Relaxed structures: P213 ZrOS(110) on Pmc21 AlInN2(100) [wurtzite (11-20)]

2 cells of ZrOS(110) on 3 of AlInN2(100), with [001] along [010]; the film is strained by +0.9% and −0.2% in the plane and −0.2% along its normal. The learned potential PET-MAD placed the film on the substrate, for up to three pairs of terminations. DFT then relaxed up to 6 Å on each side of the interface, with the rest of the substrate held and the rest of the film rigid, and the same atoms of each slab alone.

The interface (36 Al, 36 In, 72 N, 40 O, 40 S and 40 Zr atoms), relaxed in r2SCAN+rVV10:
264
Lattice="0 5.7621 0 -16.1045 0 0 0 0 51.84" pbc="T T F"
N -11.294 1.071 6.518
N -5.925 1.071 6.518
N -0.557 1.071 6.518
N -13.979 4.695 6.52
N -8.611 4.695 6.52
N -3.243 4.695 6.52
In -13.349 0.914 6.56
In -7.981 0.914 6.56
In -2.613 0.914 6.56
In -16.035 4.851 6.557
In -10.666 4.851 6.557
In -5.298 4.851 6.557
Al -10.748 1.951 8.079
Al -5.379 1.951 8.079
Al -0.011 1.951 8.079
N -14.235 2.113 8.063
N -8.867 2.113 8.063
N -3.499 2.113 8.063
N -11.55 3.653 8.062
N -6.182 3.653 8.062
N -0.814 3.653 8.062
Al -13.431 3.813 8.079
Al -8.063 3.813 8.079
Al -2.695 3.813 8.079
In -13.43 1.01 9.742
In -8.062 1.01 9.742
In -2.693 1.01 9.742
N -11.246 1.095 9.746
N -5.878 1.095 9.746
N -0.51 1.095 9.746
N -13.929 4.669 9.747
N -8.561 4.669 9.747
N -3.193 4.669 9.747
In -10.745 4.753 9.743
In -5.377 4.753 9.743
In -0.009 4.753 9.743
Al -16.093 1.957 11.378
Al -10.725 1.957 11.378
Al -5.357 1.957 11.378
N -14.217 2.109 11.378
N -8.849 2.109 11.378
N -3.481 2.109 11.378
N -11.533 3.653 11.378
N -6.164 3.653 11.378
N -0.796 3.653 11.378
Al -13.409 3.805 11.378
Al -8.041 3.805 11.378
Al -2.673 3.805 11.378
In -13.416 1.014 13.022
In -8.048 1.014 13.022
In -2.68 1.014 13.022
N -11.235 1.093 13.022
N -5.867 1.093 13.022
N -0.499 1.093 13.022
In -16.101 4.748 13.022
N -13.919 4.669 13.022
In -10.732 4.748 13.022
N -8.551 4.669 13.022
In -5.364 4.748 13.022
N -3.183 4.669 13.022
Al -16.093 1.957 14.666
Al -10.725 1.957 14.666
Al -5.357 1.957 14.666
N -14.217 2.109 14.666
N -8.849 2.109 14.666
N -3.481 2.109 14.666
N -11.533 3.653 14.666
N -6.164 3.653 14.666
N -0.796 3.653 14.666
Al -13.409 3.805 14.666
Al -8.041 3.805 14.666
Al -2.673 3.805 14.666
In -13.416 1.014 16.31
In -8.048 1.014 16.31
In -2.68 1.014 16.31
N -11.235 1.093 16.31
N -5.867 1.093 16.31
N -0.499 1.093 16.31
In -16.101 4.748 16.31
N -13.919 4.669 16.31
In -10.732 4.748 16.31
N -8.551 4.669 16.31
In -5.364 4.748 16.31
N -3.183 4.669 16.31
Al -16.093 1.957 17.954
Al -10.725 1.957 17.954
Al -5.357 1.957 17.954
N -14.217 2.109 17.954
N -8.849 2.109 17.954
N -3.481 2.109 17.954
N -11.533 3.653 17.954
N -6.164 3.653 17.954
N -0.796 3.653 17.954
Al -13.409 3.805 17.954
Al -8.041 3.805 17.954
Al -2.673 3.805 17.954
In -13.416 1.014 19.599
In -8.048 1.014 19.599
In -2.68 1.014 19.599
N -11.235 1.093 19.599
N -5.867 1.093 19.599
N -0.499 1.093 19.599
In -16.101 4.748 19.599
N -13.919 4.669 19.599
In -10.732 4.748 19.599
N -8.551 4.669 19.599
In -5.364 4.748 19.599
N -3.183 4.669 19.599
Al -16.1 1.991 21.245
Al -10.727 1.975 21.196
N -8.85 2.067 21.237
Al -8.024 3.761 21.19
Al -2.701 3.8 21.198
Al -13.389 3.854 21.216
Al -5.331 1.916 21.268
N -3.447 2.08 21.263
N -14.217 2.159 21.275
N -6.14 3.625 21.295
N -11.51 3.688 21.293
N -0.805 3.682 21.254
N -3.27 4.723 22.738
N -11.41 1.107 22.797
N -8.55 4.661 22.765
In -16.063 4.831 22.835
N -13.904 4.844 22.771
In -7.996 0.959 22.931
N -5.838 0.998 22.911
N -0.479 1.144 22.944
In -10.691 4.856 22.911
In -2.726 1.012 23.009
In -13.557 1.195 23.077
In -5.433 4.63 23.097
Al -10.725 2.154 24.113
Al -2.755 3.795 24.239
N -9.018 2.088 24.316
Al -8.104 3.618 24.279
Al -13.378 4.012 24.333
N -0.884 3.718 24.365
Al -5.292 1.858 24.536
Al -0.009 2.062 24.524
N -3.505 2.197 24.556
N -11.553 3.717 24.607
N -14.34 2.527 24.703
N -6.327 3.41 24.749
S -8.922 4.943 25.939
S -0.97 4.394 26.003
S -13.594 5.46 26.148
O -0.106 1.682 26.338
S -5.38 0.209 26.385
Zr -11.34 4.276 26.674
O -7.971 2.059 26.764
Zr -3.328 4.439 26.907
Zr -14.804 3.184 26.952
Zr -6.765 3.588 27.034
O -12.733 2.782 27.191
O -4.782 3.035 27.284
O -10.839 0.284 27.651
O -2.701 0.334 27.865
Zr -0.683 0.546 27.928
Zr -8.685 0.757 27.985
O -15.583 4.657 28.437
O -7.487 4.88 28.542
Zr -12.187 1.435 28.626
Zr -4.234 1.551 28.584
S -10.13 3.002 28.61
S -2.059 2.971 28.638
S -14.806 1.874 29.135
S -6.723 2.054 29.323
S -12.782 4.869 29.837
S -4.71 4.905 29.863
Zr -15.378 4.322 30.501
Zr -7.31 4.343 30.538
S -9.448 0.079 30.566
S -1.332 0.062 30.552
O -12.035 1.948 30.595
O -3.967 1.943 30.601
Zr -10.75 3.521 31.167
Zr -2.718 3.508 31.153
O -8.758 3.021 31.328
O -0.706 3.021 31.328
O -14.785 0.138 31.817
O -6.733 0.138 31.817
Zr -12.771 0.628 32.006
Zr -4.719 0.628 32.006
Zr -8.18 1.444 32.569
Zr -0.128 1.444 32.569
S -14.125 2.945 32.574
S -6.073 2.945 32.574
O -11.529 4.81 32.582
O -3.477 4.81 32.582
S -10.772 2.005 33.242
S -2.72 2.005 33.242
S -8.751 4.892 33.923
S -0.699 4.892 33.923
S -13.443 0.064 34.594
S -5.391 0.064 34.594
O -16.048 1.935 34.584
O -7.995 1.935 34.584
Zr -11.336 4.325 34.597
Zr -3.284 4.325 34.597
Zr -14.801 3.508 35.162
Zr -6.749 3.508 35.162
O -12.785 3.021 35.356
O -4.732 3.021 35.356
O -10.759 0.138 35.844
O -2.707 0.138 35.844
Zr -8.745 0.628 36.034
Zr -0.693 0.628 36.034
Zr -12.207 1.444 36.597
Zr -4.154 1.444 36.597
S -10.099 2.945 36.602
S -2.047 2.945 36.602
O -15.555 4.81 36.61
O -7.503 4.81 36.61
S -14.798 2.005 37.27
S -6.746 2.005 37.27
S -12.777 4.892 37.951
S -4.725 4.892 37.951
S -9.417 0.064 38.621
S -1.365 0.064 38.621
O -12.022 1.935 38.612
O -3.969 1.935 38.612
Zr -15.363 4.325 38.625
Zr -7.31 4.325 38.625
Zr -10.775 3.508 39.189
Zr -2.723 3.508 39.189
O -8.758 3.021 39.384
O -0.706 3.021 39.384
O -14.785 0.138 39.872
O -6.733 0.138 39.872
Zr -12.771 0.628 40.062
Zr -4.719 0.628 40.062
Zr -8.156 1.463 40.623
Zr -0.104 1.463 40.623
S -14.131 2.952 40.627
S -6.079 2.952 40.627
O -11.513 4.804 40.634
O -3.461 4.804 40.634
S -10.764 1.98 41.339
S -2.712 1.98 41.339
S -8.763 4.891 41.941
S -0.711 4.891 41.941
S -13.421 0.053 42.589
S -5.369 0.053 42.589
O -16.035 1.928 42.665
O -7.983 1.928 42.665
Zr -11.267 4.321 42.651
Zr -3.214 4.321 42.651
O -12.803 3.129 43.341
O -4.751 3.129 43.341
Zr -14.885 3.554 43.339
Zr -6.833 3.554 43.339
Zr -8.725 0.6 44.048
Zr -0.673 0.6 44.048
O -10.783 5.731 44.072
O -2.731 5.731 44.072
Zr -12.256 1.494 44.34
Zr -4.204 1.494 44.34
O -15.669 4.846 44.61
O -7.617 4.846 44.61
S -10.187 2.752 44.86
S -2.135 2.752 44.86
S -14.547 1.883 45.368
S -6.495 1.883 45.368

The strained slab of P213 ZrOS(110) alone (40 O, 40 S and 40 Zr atoms), relaxed in r2SCAN+rVV10:
120
Lattice="0 5.7621 0 -16.1045 0 0 0 0 33.6" pbc="T T F"
S -8.975 4.675 7.05
S -0.923 4.675 7.05
S -13.329 5.566 7.543
S -5.277 5.567 7.544
O -15.888 1.882 7.79
O -7.836 1.882 7.79
Zr -11.251 4.317 8.059
Zr -3.199 4.318 8.06
O -12.733 2.787 8.346
O -4.681 2.788 8.346
Zr -14.786 3.41 8.347
Zr -6.734 3.41 8.347
Zr -8.625 0.597 9.049
Zr -0.573 0.597 9.049
O -10.712 0.167 9.072
O -2.659 0.167 9.072
Zr -4.19 1.372 9.75
O -15.519 4.731 9.734
O -7.467 4.731 9.735
Zr -12.242 1.372 9.75
S -10.079 2.859 9.807
S -2.027 2.859 9.807
S -14.746 1.926 10.461
S -6.694 1.926 10.461
S -12.741 4.776 11.061
S -4.689 4.776 11.061
O -11.991 1.837 11.77
O -3.938 1.837 11.77
Zr -15.344 4.255 11.766
Zr -7.292 4.255 11.766
S -9.373 5.743 11.77
S -1.321 5.743 11.77
Zr -10.731 3.417 12.353
Zr -2.679 3.417 12.353
O -8.72 2.935 12.53
O -0.668 2.935 12.53
O -14.747 0.051 13.018
O -6.695 0.051 13.018
Zr -12.733 0.541 13.207
Zr -4.681 0.541 13.207
Zr -8.142 1.358 13.771
Zr -0.09 1.358 13.771
S -14.087 2.858 13.775
S -6.035 2.858 13.775
O -11.491 4.724 13.783
O -3.439 4.724 13.783
S -10.734 1.919 14.443
S -2.682 1.919 14.443
S -8.713 4.806 15.125
S -0.661 4.806 15.125
O -16.009 1.849 15.786
O -7.957 1.849 15.786
Zr -11.298 4.239 15.799
Zr -3.246 4.239 15.799
S -13.405 5.74 15.795
S -5.353 5.74 15.795
Zr -14.763 3.422 16.363
Zr -6.711 3.422 16.363
O -12.746 2.935 16.557
O -4.694 2.935 16.557
O -10.721 0.051 17.046
O -2.668 0.051 17.046
Zr -8.707 0.541 17.235
Zr -0.654 0.541 17.235
Zr -12.168 1.358 17.798
Zr -4.116 1.358 17.798
S -10.061 2.858 17.803
S -2.009 2.858 17.803
O -15.517 4.724 17.811
O -7.465 4.724 17.811
S -14.76 1.919 18.471
S -6.708 1.919 18.471
S -12.739 4.806 19.152
S -4.687 4.806 19.152
O -11.983 1.849 19.814
O -3.931 1.849 19.814
Zr -15.324 4.239 19.826
Zr -7.272 4.239 19.826
S -9.379 5.74 19.823
S -1.327 5.74 19.823
Zr -10.737 3.422 20.391
Zr -2.685 3.422 20.391
O -8.72 2.935 20.585
O -0.668 2.935 20.585
O -14.747 0.051 21.074
O -6.695 0.051 21.074
Zr -12.733 0.541 21.263
Zr -4.681 0.541 21.263
Zr -8.118 1.377 21.825
Zr -0.066 1.377 21.825
S -14.093 2.866 21.828
S -6.041 2.866 21.828
O -11.475 4.718 21.835
O -3.423 4.718 21.835
S -10.726 1.893 22.541
S -2.674 1.893 22.541
S -8.725 4.805 23.143
S -0.672 4.805 23.143
S -13.383 5.729 23.791
S -5.33 5.729 23.791
O -15.997 1.842 23.866
O -7.944 1.842 23.866
Zr -11.228 4.235 23.853
Zr -3.176 4.235 23.853
O -12.765 3.042 24.543
O -4.713 3.042 24.543
Zr -14.847 3.468 24.54
Zr -6.795 3.468 24.54
Zr -8.687 0.514 25.249
Zr -0.634 0.514 25.249
O -10.745 5.644 25.274
O -2.692 5.644 25.274
Zr -12.218 1.407 25.542
Zr -4.166 1.407 25.542
O -15.631 4.759 25.812
O -7.578 4.759 25.812
S -10.149 2.665 26.062
S -2.096 2.665 26.062
S -14.509 1.796 26.57
S -6.456 1.796 26.57

The interface (36 Al, 36 In, 72 N, 40 O, 40 S and 40 Zr atoms), relaxed in r2SCAN+rVV10:
264
Lattice="0 5.7621 0 -16.1045 0 0 0 0 53.76" pbc="T T F"
N -14.281 2.096 7.353
N -8.913 2.096 7.353
N -3.545 2.096 7.353
N -11.597 3.668 7.352
N -6.228 3.668 7.352
N -0.86 3.668 7.352
Al -16.03 2.176 7.667
Al -10.662 2.176 7.667
Al -5.294 2.176 7.667
Al -13.345 3.588 7.667
Al -7.977 3.588 7.667
Al -2.609 3.588 7.667
In -13.446 0.976 8.937
In -8.078 0.976 8.937
In -2.71 0.976 8.937
In -10.763 4.79 8.938
In -5.394 4.79 8.938
In -0.026 4.79 8.938
N -11.272 1.093 9.059
N -5.904 1.093 9.059
N -0.536 1.093 9.059
N -13.955 4.671 9.06
N -8.587 4.671 9.06
N -3.219 4.671 9.06
N -14.203 2.084 10.648
N -8.835 2.084 10.648
N -3.467 2.084 10.648
N -11.517 3.679 10.647
N -6.149 3.679 10.647
N -0.781 3.679 10.647
Al -16.089 1.969 10.696
Al -10.721 1.969 10.696
Al -5.353 1.969 10.696
Al -13.404 3.794 10.696
Al -8.036 3.794 10.696
Al -2.668 3.794 10.696
In -13.416 1.014 12.309
In -8.048 1.014 12.309
In -2.68 1.014 12.309
N -11.235 1.093 12.309
N -5.867 1.093 12.309
N -0.499 1.093 12.309
In -16.101 4.748 12.309
N -13.919 4.669 12.309
In -10.732 4.748 12.309
N -8.551 4.669 12.309
In -5.364 4.748 12.309
N -3.183 4.669 12.309
Al -16.093 1.957 13.953
Al -10.725 1.957 13.953
Al -5.357 1.957 13.953
N -14.217 2.109 13.953
N -8.849 2.109 13.953
N -3.481 2.109 13.953
N -11.533 3.653 13.953
N -6.164 3.653 13.953
N -0.796 3.653 13.953
Al -13.409 3.805 13.953
Al -8.041 3.805 13.953
Al -2.673 3.805 13.953
In -13.416 1.014 15.597
In -8.048 1.014 15.597
In -2.68 1.014 15.597
N -11.235 1.093 15.597
N -5.867 1.093 15.597
N -0.499 1.093 15.597
In -16.101 4.748 15.597
N -13.919 4.669 15.597
In -10.732 4.748 15.597
N -8.551 4.669 15.597
In -5.364 4.748 15.597
N -3.183 4.669 15.597
Al -16.093 1.957 17.241
Al -10.725 1.957 17.241
Al -5.357 1.957 17.241
N -14.217 2.109 17.241
N -8.849 2.109 17.241
N -3.481 2.109 17.241
N -11.533 3.653 17.241
N -6.164 3.653 17.241
N -0.796 3.653 17.241
Al -13.409 3.805 17.241
Al -8.041 3.805 17.241
Al -2.673 3.805 17.241
In -13.416 1.014 18.885
In -8.048 1.014 18.885
In -2.68 1.014 18.885
N -11.235 1.093 18.885
N -5.867 1.093 18.885
N -0.499 1.093 18.885
In -16.101 4.748 18.885
N -13.919 4.669 18.885
In -10.732 4.748 18.885
N -8.551 4.669 18.885
In -5.364 4.748 18.885
N -3.183 4.669 18.885
Al -16.093 1.957 20.529
Al -10.725 1.957 20.529
Al -5.357 1.957 20.529
N -14.217 2.109 20.529
N -8.849 2.109 20.529
N -3.481 2.109 20.529
N -11.533 3.653 20.529
N -6.164 3.653 20.529
N -0.796 3.653 20.529
Al -13.409 3.805 20.529
Al -8.041 3.805 20.529
Al -2.673 3.805 20.529
N -8.615 4.735 22.036
In -2.636 0.944 22.123
N -5.912 1.068 22.121
N -13.915 4.727 22.051
In -5.365 4.761 22.135
In -13.473 1.061 22.226
N -0.489 1.086 22.193
N -3.199 4.606 22.214
In -16.088 4.718 22.247
In -10.782 4.828 22.161
In -8.125 1.062 22.267
N -11.249 1.208 22.288
Al -5.287 1.91 23.699
N -6.219 3.553 23.679
Al -8.078 3.947 23.664
Al -13.443 3.959 23.732
N -3.412 1.945 23.816
N -14.305 2.282 23.784
Al -0.079 1.975 23.87
Al -2.738 3.672 23.861
N -0.877 3.686 23.942
Al -10.771 2.166 23.954
N -8.884 2.281 23.961
N -11.534 3.883 23.962
N -14.143 5.055 24.952
N -8.445 5.177 24.967
N -5.559 1.043 25.325
In -5.733 4.735 25.331
In -13.55 1.142 25.412
In -10.501 5.172 25.394
In -2.939 0.634 25.47
N -0.758 1.092 25.523
In -7.676 1.286 25.453
N -3.55 4.29 25.539
In -16.066 4.755 25.582
N -11.405 1.443 25.705
S -14.364 2.892 27.069
S -6.463 3.309 27.201
Zr -3.737 3.173 27.357
O -15.095 0.099 27.586
Zr -0.404 1.531 27.571
Zr -11.787 2.439 27.648
S -9.83 4.017 27.611
O -2.668 1.342 27.702
S -1.417 4.086 27.698
O -7.39 0.517 27.795
O -10.364 1.178 28.412
Zr -8.442 1.983 28.594
O -4.337 4.602 28.672
O -12.426 4.254 28.753
Zr -14.44 4.737 29.091
Zr -6.426 5.035 29.122
Zr -2.915 0.024 29.622
S -13.042 1.282 29.65
S -4.984 1.528 29.649
O -15.58 3.253 29.744
Zr -11.044 5.447 29.695
O -7.617 3.397 29.804
S -0.455 0.55 30.111
S -8.382 0.453 30.539
S -2.378 3.408 30.94
S -10.377 3.261 31.005
O -3.095 0.421 31.649
Zr -15.86 2.803 31.626
O -11.158 0.343 31.681
S -13.7 4.297 31.703
S -5.647 4.337 31.686
Zr -7.747 2.811 31.776
Zr -4.317 1.99 32.233
Zr -12.394 1.95 32.261
O -14.394 1.49 32.44
O -6.342 1.49 32.44
O -8.368 4.369 32.929
O -0.315 4.369 32.929
Zr -10.382 4.859 33.118
Zr -2.329 4.859 33.118
S -9.027 1.414 33.686
S -0.975 1.414 33.686
O -11.624 3.28 33.694
O -3.571 3.28 33.694
Zr -14.972 5.676 33.681
Zr -6.92 5.676 33.681
S -12.38 0.474 34.354
S -4.328 0.474 34.354
S -14.402 3.361 35.035
S -6.349 3.361 35.035
O -15.157 0.405 35.696
O -7.105 0.405 35.696
Zr -11.816 2.795 35.709
Zr -3.764 2.795 35.709
S -9.709 4.295 35.705
S -1.657 4.295 35.705
Zr -8.351 1.978 36.273
Zr -0.299 1.978 36.273
O -10.368 1.49 36.468
O -2.316 1.49 36.468
O -12.394 4.369 36.956
O -4.342 4.369 36.956
Zr -14.408 4.859 37.146
Zr -6.356 4.859 37.146
S -13.053 1.414 37.714
S -5.001 1.414 37.714
O -15.65 3.28 37.721
O -7.598 3.28 37.721
Zr -10.946 5.676 37.709
Zr -2.894 5.676 37.709
S -8.354 0.474 38.381
S -0.302 0.474 38.381
S -10.375 3.361 39.063
S -2.323 3.361 39.063
O -11.131 0.405 39.724
O -3.079 0.405 39.724
Zr -15.842 2.795 39.737
Zr -7.79 2.795 39.737
S -13.736 4.295 39.733
S -5.683 4.295 39.733
Zr -12.378 1.978 40.301
Zr -4.325 1.978 40.301
O -14.394 1.49 40.495
O -6.342 1.49 40.495
O -8.368 4.369 40.984
O -0.315 4.369 40.984
Zr -10.382 4.859 41.173
Zr -2.329 4.859 41.173
S -9.022 1.422 41.739
S -0.969 1.422 41.739
O -11.64 3.274 41.746
O -3.587 3.274 41.746
Zr -14.996 5.695 41.735
Zr -6.944 5.695 41.735
S -12.389 0.449 42.451
S -4.336 0.449 42.451
S -14.39 3.361 43.053
S -6.337 3.361 43.053
S -9.732 4.284 43.701
S -1.68 4.284 43.701
O -15.17 0.397 43.777
O -7.118 0.397 43.777
Zr -11.886 2.79 43.763
Zr -3.834 2.79 43.763
O -10.35 1.598 44.453
O -2.297 1.598 44.453
Zr -8.268 2.023 44.451
Zr -0.215 2.023 44.451
O -12.37 4.2 45.184
O -4.318 4.2 45.184
Zr -14.428 4.832 45.159
Zr -6.376 4.832 45.159
Zr -10.897 5.725 45.452
Zr -2.844 5.725 45.452
O -15.536 3.315 45.722
O -7.484 3.315 45.722
S -12.966 1.221 45.972
S -4.914 1.221 45.972
S -8.606 0.352 46.48
S -0.554 0.352 46.48
